Relaxed crystal structures

TaGe2 (P6422), relaxed in r2SCAN:
{"group": "P6_422", "cell": {"a": 4.97, "c": 6.744}, "sites": [["Ta", "3c", 0.5, 0, 0], ["Ge", "6i", 0.1636, 0.3272, 0]]}

Zr2Ta (P-3m1), relaxed in r2SCAN:
{"group": "P-3m1", "cell": {"a": 4.904, "c": 3.033}, "sites": [["Ta", "1a", 0, 0, 0], ["Zr", "2d", "1/3", "2/3", 0.2984]]}

TaSi2 (Fddd), relaxed in r2SCAN:
{"group": "Fddd", "origin": 1, "cell": {"a": 8.513, "b": 4.768, "c": 8.608}, "sites": [["Ta", "8a", 0, 0, 0], ["Si", "16e", 0.3503, 0, 0]]}

Th2Ta (I4/mcm), relaxed in r2SCAN:
{"group": "I4/mcm", "cell": {"a": 7.518, "c": 5.993}, "sites": [["Ta", "4a", 0, 0, 0.25], ["Th", "8h", 0.1683, 0.6683, 0]]}

TaGe2 (P6422), relaxed in PBEsol:
{"group": "P6_422", "cell": {"a": 4.941, "c": 6.731}, "sites": [["Ta", "3c", 0.5, 0, 0], ["Ge", "6i", 0.164, 0.328, 0]]}
